Relaxed point defects in In5SnTeSb3 (C2221)

Each is one defect in a periodic cell, named by the atoms that it adds and removes. Nearby atoms may have rearranged, and its site needn't be the most stable one. Unless it was free, the lattice is the bulk crystal's, which may come from another functional.

One Te vacancy (In40Sb24Sn8Te7, charge -2), relaxed in r2SCAN+rVV10:
79
Lattice="0 0 -13.127 13.0048 0 -6.5635 3.2512 -16.4657 0" pbc="T T T"
Sb 13.038 -11.538 -18.062
Sb 13.062 -4.977 -18.012
In 11.323 -13.181 -16.496
In 11.55 -0.12 -16.489
In 14.637 -9.833 -16.436
In 11.384 -6.534 -16.357
In 7.82 -3.32 -16.18
Sn 13.353 -1.851 -15.132
Te 13.024 -14.904 -14.802
Sb 9.789 -11.461 -14.815
Sb 6.505 -8.243 -14.792
Sb 12.995 -8.233 -14.754
Te 6.486 -14.751 -14.745
Sb 9.743 -4.883 -14.746
Sn 6.173 -1.832 -14.38
In 11.662 -3.3 -13.337
In 1.562 -6.613 -13.199
In 8.113 -6.577 -13.155
In 14.696 -13.193 -13.068
In 8.273 -13.125 -13.106
In 4.872 -9.841 -13.093
In 11.363 -9.848 -13.102
In 7.996 -0.089 -13.081
In 4.338 -3.272 -12.551
In 2.159 -0.107 -12.537
Sn 3.289 -14.914 -11.575
Sn 9.753 -14.841 -11.477
Sb 6.483 -11.561 -11.507
Sb 12.974 -11.56 -11.505
Sb 3.256 -8.161 -11.479
Sb 9.723 -8.204 -11.468
Sb 6.469 -4.962 -11.519
Sb 13.027 -4.935 -11.451
Te 9.947 -1.684 -11.479
In 4.442 -0.061 -10.496
In 2.178 -3.303 -10.382
In 4.676 -13.145 -9.922
In 11.253 -13.145 -9.876
In 8.105 -9.911 -9.869
In 14.611 -9.88 -9.901
In 4.934 -6.574 -9.777
In 11.346 -6.548 -9.826
In 8.004 -3.278 -9.824
In 11.729 -0.02 -9.677
Sn 6.209 -1.498 -8.577
Te 6.499 -14.772 -8.302
Te 13.008 -14.817 -8.214
Sb 3.215 -11.463 -8.173
Sb 9.729 -11.499 -8.156
Sb 6.536 -8.265 -8.183
Sb 12.96 -8.283 -8.248
Sb 3.229 -4.931 -8.227
Sb 9.763 -4.84 -8.195
In 4.974 -3.257 -6.738
In 1.486 -0.064 -6.713
In 7.801 -0.024 -6.725
In 1.617 -6.564 -6.575
In 8.149 -6.542 -6.585
In 11.512 -3.28 -6.552
In 8.18 -13.199 -6.497
In 14.768 -13.157 -6.526
In 11.37 -9.867 -6.523
In 4.864 -9.839 -6.535
Sn 3.304 -14.874 -4.964
Sb 6.466 -4.93 -4.961
Sn 9.711 -14.889 -4.876
Sb 6.508 -11.508 -4.944
Sb 3.243 -8.183 -4.906
Sb 9.779 -8.159 -4.916
Te 3.244 -1.676 -4.906
Te 9.558 -1.71 -4.905
In 4.8 -13.132 -3.373
In 8.141 -9.843 -3.332
In 4.877 -6.544 -3.259
In 1.525 -3.298 -3.096
In 5.017 -0.068 -3.126
Sb 3.262 -11.462 -1.668
Sb 3.278 -4.93 -1.563
Sn 0.309 -1.521 -1.266

One Te vacancy (In40Sb24Sn8Te7, charge -1, atomic moments summing to 0.5 μB), relaxed in r2SCAN+rVV10:
79
Lattice="0 0 -13.127 13.0048 0 -6.5635 3.2512 -16.4657 0" pbc="T T T"
Sb 13.052 -11.55 -18.059
Sb 13.055 -4.98 -18.042
In 11.327 -13.183 -16.496
In 11.52 -0.137 -16.474
In 14.646 -9.836 -16.436
In 11.396 -6.537 -16.358
In 7.823 -3.321 -16.186
Sn 13.335 -1.842 -15.12
Te 13.017 -14.907 -14.787
Sb 9.795 -11.457 -14.823
Sb 6.5 -8.243 -14.792
Sb 13.003 -8.233 -14.752
Sb 9.744 -4.888 -14.759
Te 6.479 -14.77 -14.718
Sn 6.18 -1.826 -14.391
In 11.659 -3.311 -13.341
In 1.571 -6.62 -13.205
In 8.105 -6.566 -13.164
In 14.697 -13.19 -13.06
In 8.268 -13.118 -13.122
In 4.867 -9.844 -13.101
In 11.359 -9.843 -13.1
In 8.004 -0.09 -13.068
In 4.34 -3.253 -12.59
In 2.13 -0.117 -12.502
Sn 3.27 -14.883 -11.508
Sn 9.741 -14.832 -11.488
Sb 12.957 -11.57 -11.505
Sb 6.501 -11.543 -11.513
Sb 3.257 -8.166 -11.485
Sb 9.72 -8.191 -11.477
Sb 6.451 -4.951 -11.525
Te 9.947 -1.69 -11.489
Sb 13.028 -4.924 -11.444
In 2.13 -3.282 -10.374
In 4.461 -0.073 -10.446
In 11.265 -13.167 -9.855
In 4.745 -13.129 -9.906
In 8.118 -9.894 -9.864
In 14.601 -9.888 -9.9
In 4.933 -6.583 -9.784
In 11.35 -6.549 -9.83
In 8.01 -3.284 -9.84
In 11.724 -0.023 -9.694
Sn 6.232 -1.513 -8.568
Te 6.516 -14.776 -8.282
Sb 12.958 -8.285 -8.251
Sb 3.225 -4.927 -8.258
Te 13.011 -14.834 -8.203
Sb 3.221 -11.476 -8.18
Sb 9.735 -11.502 -8.163
Sb 6.532 -8.265 -8.179
Sb 9.756 -4.85 -8.209
Sn 13.29 -1.505 -7.819
In 4.965 -3.267 -6.746
In 1.485 -0.06 -6.708
In 7.796 -0.023 -6.713
In 1.618 -6.55 -6.572
In 8.15 -6.543 -6.585
In 11.492 -3.281 -6.566
In 8.196 -13.182 -6.48
In 14.777 -13.164 -6.542
In 11.384 -9.88 -6.523
In 4.867 -9.846 -6.531
Sn 3.307 -14.87 -4.964
Sb 6.462 -4.93 -4.967
Sn 9.708 -14.888 -4.867
Sb 6.512 -11.503 -4.932
Sb 3.231 -8.189 -4.914
Sb 9.791 -8.161 -4.928
Te 3.245 -1.675 -4.918
Te 9.553 -1.715 -4.91
In 4.81 -13.142 -3.368
In 8.15 -9.829 -3.331
In 4.882 -6.552 -3.27
In 1.528 -3.273 -3.096
In 5.011 -0.068 -3.129
Sb 3.265 -11.468 -1.678
Sb 3.266 -4.932 -1.582

One Sb vacancy (In40Sb23Sn8Te8, charge -3), loosely relaxed in r2SCAN+rVV10:
79
Lattice="0 0 -13.127 13.0048 0 -6.5635 3.2512 -16.4657 0" pbc="T T T"
Sb 13.048 -11.518 -18.035
Sb 12.99 -5.004 -18.05
In 11.266 -13.095 -16.483
In 15.076 -16.17 -16.412
In 14.674 -9.819 -16.393
In 11.373 -6.607 -16.368
In 8.094 -3.308 -16.327
Te 6.539 -14.824 -14.849
Te 13.039 -14.757 -14.818
Sn 13.026 -1.65 -14.791
Sb 9.66 -11.629 -14.674
Sb 6.421 -8.45 -14.671
Sb 12.95 -8.287 -14.729
Sb 9.721 -5.007 -14.717
Sn 6.535 -1.655 -14.729
In 4.976 -3.361 -13.178
In 11.424 -3.309 -13.196
In 4.767 -16.364 -13.113
In 11.157 -16.305 -13.092
In 14.792 -13.085 -13.146
In 11.284 -9.933 -13.111
In 8.082 -6.758 -13.14
In 1.609 -6.647 -13.128
In 7.529 -12.674 -12.877
In 5.091 -10.347 -12.827
Sn 9.524 -14.518 -11.676
Sb 3.289 -8.309 -11.593
Sb 13.026 -11.534 -11.529
Sb 6.488 -5.071 -11.491
Sb 12.881 -5.036 -11.46
Te 3.289 -1.658 -11.478
Te 9.701 -1.649 -11.491
Sn 3.696 -14.389 -11.433
Sb 9.518 -8.498 -11.392
In 5.45 -12.16 -10.434
In 11.273 -13.169 -9.961
In 8.34 -16.306 -9.861
In 14.626 -9.868 -9.892
In 11.54 -0.003 -9.873
In 7.768 -10.344 -9.809
In 4.823 -6.698 -9.849
In 11.219 -6.749 -9.841
In 8 -3.375 -9.802
In 1.556 -3.338 -9.813
Te 6.44 -14.696 -8.324
Sb 3.374 -11.503 -8.333
Te 13.038 -14.789 -8.204
Sb 9.788 -11.536 -8.171
Sb 6.491 -8.312 -8.208
Sb 12.973 -8.282 -8.217
Sb 3.237 -4.99 -8.218
Sb 9.724 -4.976 -8.191
Sn 6.491 -1.648 -8.236
Sn 13.008 -1.637 -8.154
In 4.83 -16.45 -6.624
In 8.105 -6.652 -6.576
In 1.565 -6.589 -6.574
In 4.982 -3.379 -6.645
In 11.447 -3.334 -6.608
In 8.037 -0.043 -6.555
In 8.196 -13.223 -6.534
In 14.806 -13.102 -6.529
In 4.807 -9.865 -6.538
In 11.376 -9.888 -6.508
Sn 3.277 -14.821 -4.983
Sb 6.522 -11.525 -4.958
Sn 9.768 -14.852 -4.919
Sb 3.236 -8.164 -4.907
Sb 9.74 -8.236 -4.888
Sb 6.531 -5.004 -4.889
Te 3.224 -1.771 -4.938
Te 9.898 -1.568 -4.848
In 4.79 -13.14 -3.379
In 5.007 -0.068 -3.302
In 8.157 -9.931 -3.241
In 4.923 -6.663 -3.184
In 1.483 -3.385 -3.185
Sb 3.288 -11.437 -1.687
Sb 3.243 -4.981 -1.623

One Sb vacancy (In40Sb23Sn8Te8, charge -1), relaxed in r2SCAN+rVV10:
79
Lattice="0 0 -13.127 13.0048 0 -6.5635 3.2512 -16.4657 0" pbc="T T T"
Sb 13.12 -5.122 -18.086
Sb 12.983 -11.539 -18.009
In 15.014 -16.231 -16.376
In 11.214 -13.12 -16.432
In 14.696 -9.919 -16.406
In 11.428 -6.6 -16.364
In 8.115 -3.301 -16.344
Te 13 -14.76 -14.782
Te 6.503 -14.718 -14.777
Sb 6.476 -8.283 -14.791
Sb 13.014 -8.307 -14.759
Sn 6.469 -1.692 -14.767
Sn 13.027 -1.702 -14.808
Sb 9.649 -11.467 -14.733
Sb 9.748 -4.994 -14.734
In 10.977 -16.228 -13.19
In 5.323 -10.368 -13.168
In 4.943 -3.371 -13.163
In 11.385 -3.272 -13.18
In 4.741 -16.366 -13.107
In 14.772 -13.135 -13.106
In 11.309 -9.879 -13.095
In 1.774 -6.83 -13.144
In 8.123 -6.715 -13.125
In 7.57 -12.511 -12.968
Sn 9.402 -14.412 -11.628
Sb 3.495 -8.538 -11.565
Sb 13.03 -11.533 -11.535
Sb 6.497 -5.052 -11.493
Sb 12.858 -5.037 -11.482
Te 3.271 -1.651 -11.478
Te 9.595 -1.546 -11.543
Sn 3.629 -14.455 -11.385
Sb 9.508 -8.498 -11.375
In 5.485 -12.547 -10.028
In 8.315 -16.318 -9.872
In 11.254 -13.117 -9.946
In 14.642 -9.866 -9.908
In 4.878 -6.723 -9.859
In 11.453 -0.015 -9.857
In 7.711 -10.371 -9.803
In 11.237 -6.751 -9.831
In 1.573 -3.385 -9.829
In 8.013 -3.343 -9.816
Sb 3.371 -11.534 -8.252
Te 6.489 -14.754 -8.198
Te 13 -14.763 -8.192
Sb 9.764 -11.499 -8.168
Sb 6.52 -8.312 -8.199
Sb 12.996 -8.311 -8.225
Sb 3.269 -5.013 -8.238
Sb 9.755 -4.942 -8.221
Sn 6.509 -1.616 -8.247
Sn 12.99 -1.627 -8.17
In 4.972 -3.336 -6.681
In 1.568 -6.576 -6.589
In 8.136 -6.603 -6.609
In 11.537 -3.395 -6.597
In 1.505 -0.043 -6.576
In 8.225 -13.158 -6.473
In 14.768 -13.114 -6.463
In 11.374 -9.868 -6.513
In 4.822 -9.83 -6.529
In 8.042 -0.046 -6.527
Sn 3.245 -14.856 -4.94
Sn 9.75 -14.856 -4.902
Sb 6.497 -11.5 -4.935
Sb 3.233 -8.151 -4.918
Sb 9.781 -8.169 -4.927
Sb 6.542 -4.951 -4.944
Te 3.207 -1.77 -4.909
Te 9.919 -1.606 -4.867
In 4.755 -13.14 -3.384
In 8.144 -9.817 -3.338
In 4.9 -6.565 -3.271
In 4.959 -0.033 -3.283
In 1.445 -3.404 -3.182
Sb 3.244 -11.479 -1.668
Sb 3.229 -4.99 -1.623

One Sb vacancy (In40Sb23Sn8Te8, charge -2, atomic moments summing to 0.5 μB), relaxed in r2SCAN+rVV10:
79
Lattice="0 0 -13.127 13.0048 0 -6.5635 3.2512 -16.4657 0" pbc="T T T"
Sb 13.074 -5.079 -18.077
Sb 12.993 -11.538 -18.023
In 15.015 -16.22 -16.387
In 11.217 -13.107 -16.439
In 14.679 -9.89 -16.408
In 11.407 -6.605 -16.375
In 8.107 -3.295 -16.335
Te 6.52 -14.777 -14.806
Te 13.01 -14.756 -14.794
Sb 6.441 -8.335 -14.758
Sb 12.989 -8.299 -14.751
Sn 6.493 -1.668 -14.753
Sn 13.027 -1.684 -14.805
Sb 9.637 -11.525 -14.697
Sb 9.744 -4.995 -14.736
In 4.961 -3.366 -13.17
In 11.407 -3.292 -13.187
In 4.748 -16.367 -13.114
In 11.037 -16.249 -13.145
In 14.781 -13.119 -13.121
In 11.3 -9.896 -13.102
In 1.717 -6.763 -13.139
In 8.104 -6.724 -13.149
In 5.309 -10.351 -12.97
In 7.525 -12.573 -12.908
Sn 9.448 -14.44 -11.644
Sb 3.406 -8.451 -11.574
Sb 13.033 -11.532 -11.532
Sb 6.494 -5.06 -11.492
Sb 12.874 -5.043 -11.477
Te 3.278 -1.651 -11.482
Te 9.638 -1.589 -11.537
Sn 3.626 -14.446 -11.407
Sb 9.508 -8.488 -11.393
In 5.486 -12.502 -10.117
In 8.332 -16.313 -9.877
In 11.264 -13.133 -9.947
In 14.656 -9.881 -9.893
In 4.852 -6.716 -9.858
In 11.475 -0.016 -9.865
In 7.697 -10.354 -9.836
In 11.237 -6.756 -9.84
In 1.567 -3.368 -9.829
In 8.013 -3.35 -9.819
Sb 3.373 -11.521 -8.28
Te 13.016 -14.771 -8.194
Te 6.48 -14.743 -8.229
Sb 9.755 -11.499 -8.187
Sb 6.508 -8.306 -8.204
Sb 12.995 -8.306 -8.227
Sb 3.257 -5.004 -8.236
Sb 9.752 -4.95 -8.223
Sn 6.512 -1.62 -8.249
Sn 12.995 -1.632 -8.169
In 4.979 -3.348 -6.687
In 1.575 -6.587 -6.587
In 8.129 -6.607 -6.608
In 11.507 -3.375 -6.602
In 1.517 -0.025 -6.582
In 8.227 -13.17 -6.487
In 14.783 -13.092 -6.497
In 11.368 -9.874 -6.523
In 4.827 -9.843 -6.53
In 8.036 -0.034 -6.532
Sn 9.747 -14.859 -4.894
Sn 3.254 -14.837 -4.942
Sb 6.505 -11.513 -4.934
Sb 3.24 -8.158 -4.914
Sb 9.761 -8.19 -4.925
Sb 6.545 -4.952 -4.938
Te 3.208 -1.789 -4.935
Te 9.909 -1.593 -4.866
In 4.766 -13.138 -3.36
In 8.148 -9.849 -3.3
In 4.92 -6.584 -3.257
In 4.954 -0.061 -3.296
In 1.462 -3.403 -3.18
Sb 3.3 -11.436 -1.64
Sb 3.242 -4.988 -1.624

One Sn vacancy (In40Sb24Sn7Te8, charge -4), relaxed in r2SCAN+rVV10:
79
Lattice="0 0 -13.127 13.0048 0 -6.5635 3.2512 -16.4657 0" pbc="T T T"
In 15.129 -13.639 -19.151
Sb 13.142 -11.636 -18.11
Sb 13.002 -4.961 -18.064
In 15.116 -15.894 -16.977
In 11.354 -13.093 -16.463
In 14.632 -9.945 -16.386
In 11.393 -6.582 -16.394
In 8.048 -3.336 -16.401
Sn 12.87 -1.415 -15.021
Te 6.45 -14.791 -14.752
Te 13.076 -14.778 -14.811
Sb 9.752 -11.477 -14.763
Sb 6.493 -8.277 -14.769
Sb 13.005 -8.265 -14.766
Sb 9.771 -4.921 -14.764
Sn 6.513 -1.66 -14.793
In 11.537 -3.188 -13.295
In 11.264 -16.409 -13.178
In 8.141 -6.611 -13.17
In 4.953 -3.295 -13.169
In 8.156 -13.108 -13.081
In 14.746 -13.094 -13.094
In 4.871 -9.94 -13.122
In 11.379 -9.871 -13.088
In 1.626 -6.613 -13.12
In 4.422 -15.912 -12.586
Sn 9.725 -14.807 -11.502
Sb 13.012 -11.533 -11.465
Sb 3.246 -8.259 -11.473
Sb 9.731 -8.234 -11.466
Sb 6.494 -5.01 -11.507
Sb 12.988 -4.907 -11.505
Te 3.2 -1.673 -11.513
Te 9.742 -1.676 -11.493
Sb 6.373 -11.651 -11.432
In 4.36 -13.603 -10.313
In 11.313 -13.19 -9.877
In 8.075 -9.966 -9.906
In 4.969 -0.033 -9.867
In 14.685 -9.948 -9.79
In 4.864 -6.614 -9.827
In 11.398 -6.588 -9.847
In 8.03 -3.359 -9.792
In 11.535 -0.025 -9.795
In 1.505 -3.275 -9.743
Te 6.467 -14.764 -8.282
Sb 3.352 -11.569 -8.285
Sb 9.768 -11.49 -8.196
Sb 6.502 -8.29 -8.221
Sb 13.019 -8.268 -8.216
Sb 3.223 -4.959 -8.196
Sb 9.778 -4.946 -8.199
Sn 6.499 -1.663 -8.211
Te 13.057 -14.785 -8.149
Sn 13.156 -1.423 -7.993
In 11.493 -3.241 -6.674
In 4.812 -9.878 -6.57
In 8.143 -6.635 -6.608
In 4.952 -3.338 -6.622
In 1.463 -0.003 -6.641
In 8.03 -0.026 -6.563
In 8.195 -13.172 -6.532
In 11.451 -9.925 -6.511
In 1.602 -6.598 -6.544
Sb 6.484 -11.523 -4.954
Sn 3.253 -14.811 -4.921
Sn 9.789 -14.795 -4.917
Sb 3.228 -8.23 -4.885
Sb 9.782 -8.237 -4.924
Sb 6.495 -5.029 -4.939
Te 3.227 -1.68 -4.92
Te 9.785 -1.67 -4.897
In 8.24 -16.418 -3.27
In 4.76 -13.093 -3.307
In 8.121 -9.882 -3.322
In 4.86 -6.599 -3.242
In 1.453 -3.243 -3.116
Sb 3.237 -4.933 -1.626
Sb 3.161 -11.621 -1.491

One Sn vacancy (In40Sb24Sn7Te8, charge -2), loosely relaxed in r2SCAN+rVV10:
79
Lattice="0 0 -13.127 13.0048 0 -6.5635 3.2512 -16.4657 0" pbc="T T T"
Sb 13.157 -11.647 -18.1
Sb 13.021 -4.971 -18.041
In 15.006 -15.771 -16.755
In 11.329 -13.076 -16.474
In 14.666 -9.942 -16.41
In 11.421 -6.61 -16.381
In 8.082 -3.328 -16.37
Sn 12.877 -1.43 -15.029
Te 6.486 -14.749 -14.796
Sb 9.763 -11.447 -14.775
Sb 6.475 -8.29 -14.763
Sb 9.781 -4.956 -14.758
Sn 6.505 -1.688 -14.775
Te 12.982 -14.761 -14.747
Sb 13.052 -8.264 -14.742
In 11.524 -3.204 -13.298
In 8.104 -6.603 -13.164
In 4.913 -3.302 -13.169
In 11.229 -16.462 -13.121
In 8.187 -13.088 -13.101
In 14.729 -13.117 -13.095
In 4.843 -9.95 -13.113
In 11.383 -9.846 -13.09
In 1.61 -6.62 -13.133
In 4.413 -15.651 -12.755
Te 3.127 -1.577 -11.579
Sn 9.704 -14.805 -11.501
Sb 13.024 -11.512 -11.485
Sb 3.254 -8.238 -11.479
Sb 9.717 -8.22 -11.473
Sb 6.486 -4.98 -11.493
Te 9.774 -1.675 -11.47
Sb 6.381 -11.66 -11.447
Sb 12.999 -4.834 -11.434
In 4.669 -13.782 -10.248
In 11.28 -13.139 -9.936
In 8.075 -9.945 -9.894
In 4.987 -0.083 -9.898
In 14.776 -16.435 -9.802
In 14.696 -9.947 -9.797
In 4.855 -6.587 -9.826
In 11.396 -6.577 -9.846
In 8.058 -3.361 -9.779
In 1.535 -3.245 -9.781
Sb 3.342 -11.73 -8.414
Te 6.537 -14.855 -8.203
Te 12.942 -14.815 -8.208
Sb 9.76 -11.487 -8.207
Sb 6.499 -8.272 -8.238
Sb 13.021 -8.273 -8.233
Sb 3.204 -4.943 -8.194
Sb 9.793 -4.938 -8.18
Sn 6.487 -1.702 -8.213
Sn 13.054 -1.382 -7.909
In 4.851 -9.976 -6.682
In 8.167 -6.647 -6.593
In 4.954 -3.372 -6.619
In 11.466 -3.254 -6.573
In 1.444 -0.046 -6.606
In 8.219 -13.143 -6.506
In 11.468 -9.948 -6.537
In 1.603 -6.562 -6.496
In 7.977 -0.059 -6.548
In 14.911 -13.75 -6.207
Sb 6.492 -11.512 -4.952
Sb 3.261 -8.3 -4.968
Sn 3.27 -14.797 -4.925
Sn 9.782 -14.796 -4.909
Sb 9.823 -8.254 -4.93
Sb 6.535 -5.022 -4.933
Te 3.233 -1.685 -4.907
Te 9.813 -1.578 -4.854
In 8.264 -16.448 -3.273
In 4.758 -13.069 -3.319
In 8.126 -9.853 -3.326
In 4.877 -6.638 -3.296
In 1.514 -3.167 -3.023
Sb 3.242 -4.972 -1.641
Sb 3.145 -11.649 -1.477

One Sn vacancy (In40Sb24Sn7Te8, charge -3, atomic moments summing to 0.5 μB), relaxed in r2SCAN+rVV10:
79
Lattice="0 0 -13.127 13.0048 0 -6.5635 3.2512 -16.4657 0" pbc="T T T"
In 15.047 -13.679 -19.262
Sb 13.157 -11.639 -18.104
Sb 13.013 -4.972 -18.045
In 15.039 -15.852 -16.894
In 11.351 -13.087 -16.469
In 14.642 -9.931 -16.399
In 11.403 -6.599 -16.382
In 8.058 -3.342 -16.378
Sn 12.864 -1.424 -15.029
Te 6.465 -14.774 -14.77
Te 13.038 -14.776 -14.783
Sb 9.758 -11.468 -14.772
Sb 6.487 -8.278 -14.767
Sb 9.78 -4.935 -14.753
Sn 6.505 -1.677 -14.781
Sb 13.025 -8.261 -14.744
In 11.537 -3.192 -13.288
In 11.249 -16.435 -13.157
In 8.125 -6.605 -13.165
In 4.936 -3.302 -13.162
In 8.173 -13.1 -13.088
In 14.738 -13.107 -13.094
In 4.86 -9.937 -13.123
In 11.376 -9.865 -13.087
In 1.618 -6.615 -13.127
In 4.42 -15.798 -12.661
Sn 9.717 -14.81 -11.502
Sb 13.017 -11.526 -11.474
Sb 3.252 -8.244 -11.477
Sb 9.728 -8.224 -11.469
Sb 6.492 -4.996 -11.496
Sb 12.999 -4.861 -11.456
Te 9.756 -1.671 -11.476
Te 3.161 -1.632 -11.543
Sb 6.385 -11.642 -11.446
In 4.531 -13.692 -10.305
In 11.297 -13.169 -9.904
In 8.08 -9.948 -9.894
In 4.975 -0.057 -9.883
In 14.776 -16.45 -9.8
In 14.689 -9.937 -9.804
In 4.859 -6.601 -9.823
In 11.402 -6.582 -9.845
In 8.042 -3.357 -9.782
In 1.517 -3.259 -9.757
Sb 3.336 -11.65 -8.361
Te 6.501 -14.801 -8.248
Te 13.005 -14.79 -8.167
Sb 9.767 -11.488 -8.2
Sb 6.499 -8.282 -8.226
Sb 13.02 -8.271 -8.222
Sb 3.214 -4.948 -8.195
Sb 9.781 -4.949 -8.191
Sn 6.491 -1.679 -8.211
Sn 13.072 -1.414 -7.95
In 4.829 -9.94 -6.633
In 8.152 -6.641 -6.596
In 4.952 -3.352 -6.619
In 11.468 -3.266 -6.609
In 1.447 -0.022 -6.636
In 8.005 -0.041 -6.558
In 8.215 -13.162 -6.518
In 11.461 -9.939 -6.52
In 1.601 -6.57 -6.518
Sb 6.491 -11.523 -4.957
Sn 3.267 -14.802 -4.925
Sn 9.792 -14.798 -4.909
Sb 3.244 -8.266 -4.939
Sb 9.8 -8.247 -4.925
Sb 6.511 -5.025 -4.934
Te 3.227 -1.677 -4.915
Te 9.784 -1.641 -4.875
In 8.253 -16.434 -3.27
In 4.762 -13.081 -3.312
In 8.122 -9.872 -3.324
In 4.866 -6.625 -3.275
In 1.496 -3.195 -3.061
Sb 3.245 -4.954 -1.632
Sb 3.157 -11.615 -1.498

One Sn vacancy (In40Sb24Sn7Te8, charge -1, atomic moments summing to 0.6 μB), loosely relaxed in r2SCAN+rVV10:
79
Lattice="0 0 -13.127 13.0048 0 -6.5635 3.2512 -16.4657 0" pbc="T T T"
Sb 13.138 -11.62 -18.1
Sb 13.02 -4.974 -18.039
In 14.981 -15.827 -16.782
In 11.316 -13.064 -16.485
In 14.667 -9.936 -16.414
In 11.426 -6.616 -16.382
In 8.072 -3.33 -16.374
Sn 12.914 -1.427 -15.02
Te 6.462 -14.752 -14.757
Te 12.997 -14.749 -14.787
Sb 9.763 -11.442 -14.773
Sb 6.471 -8.294 -14.761
Sb 9.767 -4.963 -14.77
Sn 6.5 -1.69 -14.775
Sb 13.055 -8.264 -14.734
In 11.481 -3.2 -13.313
In 8.1 -6.611 -13.157
In 4.919 -3.314 -13.17
In 11.237 -16.459 -13.145
In 8.199 -13.09 -13.104
In 14.73 -13.123 -13.104
In 4.846 -9.943 -13.096
In 11.386 -9.848 -13.09
In 1.61 -6.618 -13.135
In 4.427 -15.71 -12.708
Te 3.142 -1.594 -11.571
Sn 9.715 -14.805 -11.509
Sb 6.415 -11.636 -11.452
Sb 13.024 -11.521 -11.487
Sb 3.252 -8.23 -11.475
Sb 9.723 -8.219 -11.472
Sb 6.49 -4.98 -11.488
Te 9.766 -1.663 -11.474
Sb 12.999 -4.805 -11.448
In 4.721 -13.746 -10.274
In 11.275 -13.14 -9.935
In 8.084 -9.926 -9.877
In 11.4 -6.567 -9.859
In 4.999 -0.088 -9.903
In 14.765 -16.436 -9.797
In 14.679 -9.968 -9.776
In 4.856 -6.583 -9.824
In 8.064 -3.366 -9.776
In 1.544 -3.259 -9.787
Sb 3.338 -11.74 -8.428
Te 6.547 -14.851 -8.215
Te 12.941 -14.806 -8.201
Sb 9.758 -11.483 -8.205
Sb 6.493 -8.264 -8.229
Sb 13.016 -8.261 -8.235
Sb 3.203 -4.946 -8.188
Sb 9.801 -4.94 -8.181
Sn 6.493 -1.701 -8.212
Sn 13.048 -1.384 -7.913
In 4.853 -9.985 -6.686
In 8.169 -6.641 -6.591
In 4.956 -3.374 -6.623
In 11.47 -3.258 -6.572
In 1.461 -0.016 -6.602
In 7.968 -0.049 -6.55
In 8.221 -13.142 -6.506
In 11.456 -9.932 -6.546
In 1.607 -6.567 -6.486
In 14.875 -13.727 -6.182
Sb 3.253 -8.322 -4.953
Sn 3.256 -14.797 -4.92
Sn 9.766 -14.794 -4.899
Sb 6.488 -11.516 -4.947
Sb 9.816 -8.251 -4.926
Sb 6.531 -5.022 -4.935
Te 3.235 -1.678 -4.917
Te 9.799 -1.584 -4.87
In 8.25 -16.452 -3.263
In 4.764 -13.09 -3.32
In 8.124 -9.855 -3.326
In 4.876 -6.644 -3.301
In 1.531 -3.164 -3.032
Sb 3.243 -4.973 -1.645
Sb 3.169 -11.668 -1.459

One In vacancy (In39Sb24Sn8Te8, charge -3), relaxed in r2SCAN+rVV10:
79
Lattice="0 0 -13.127 13.0048 0 -6.5635 3.2512 -16.4657 0" pbc="T T T"
Sb 13.059 -11.567 -18.07
Sb 12.983 -4.953 -18.08
In 14.888 -16.328 -16.612
In 11.296 -13.117 -16.481
In 14.632 -9.885 -16.41
In 11.396 -6.567 -16.397
In 8.014 -3.314 -16.351
Te 13.037 -14.788 -14.815
Sb 9.745 -11.482 -14.761
Sb 6.485 -8.264 -14.781
Sb 12.998 -8.25 -14.761
Sb 9.75 -4.93 -14.764
Sn 6.453 -1.659 -14.76
Sn 12.964 -1.612 -14.835
Te 6.381 -14.83 -14.698
In 8.109 -6.594 -13.166
In 11.482 -3.292 -13.193
In 11.247 -16.457 -13.146
In 8.148 -13.176 -13.139
In 14.74 -13.157 -13.06
In 4.868 -9.891 -13.107
In 11.363 -9.859 -13.095
In 1.624 -6.581 -13.139
In 4.887 -3.279 -13.112
Sn 3.68 -15.287 -11.982
Te 3.106 -1.624 -11.56
Sn 9.709 -14.82 -11.499
Sb 6.467 -11.576 -11.483
Sb 12.998 -11.538 -11.493
Sb 3.248 -8.217 -11.476
Sb 9.736 -8.199 -11.476
Sb 6.482 -4.988 -11.496
Te 9.754 -1.676 -11.46
Sb 13.025 -4.92 -11.448
In 4.603 -13.319 -10.095
In 11.278 -13.165 -9.907
In 8.108 -9.906 -9.891
In 4.933 -0.091 -9.927
In 14.643 -9.905 -9.846
In 4.873 -6.595 -9.81
In 11.389 -6.572 -9.834
In 8.036 -3.36 -9.779
In 1.557 -3.309 -9.805
In 11.614 -0.143 -9.689
Te 6.489 -14.79 -8.26
Te 13.013 -14.782 -8.2
Sb 3.276 -11.531 -8.236
Sb 9.755 -11.487 -8.2
Sb 6.517 -8.261 -8.208
Sb 13.013 -8.257 -8.214
Sb 3.238 -4.942 -8.186
Sb 9.805 -4.904 -8.18
Sn 6.489 -1.654 -8.224
In 11.594 -3.166 -6.748
In 4.723 -16.457 -6.576
In 11.241 -16.46 -6.569
In 4.861 -9.875 -6.562
In 8.157 -6.588 -6.594
In 4.951 -3.305 -6.605
In 8.199 -13.161 -6.522
In 11.408 -9.887 -6.539
In 1.604 -6.58 -6.55
In 14.863 -13.315 -6.353
Sn 3.216 -14.856 -4.862
Sn 9.733 -14.824 -4.9
Sb 6.488 -11.533 -4.94
Sb 3.246 -8.222 -4.912
Sb 9.772 -8.219 -4.917
Sb 6.497 -5 -4.929
Te 3.215 -1.679 -4.888
Te 9.739 -1.683 -4.928
In 4.811 -13.162 -3.318
In 8.123 -9.877 -3.317
In 8.173 -16.391 -3.213
In 4.85 -6.569 -3.24
In 1.359 -3.15 -3.027
Sb 3.228 -11.528 -1.604
Sb 3.218 -4.901 -1.641
Sn 0.363 -1.207 -1.178
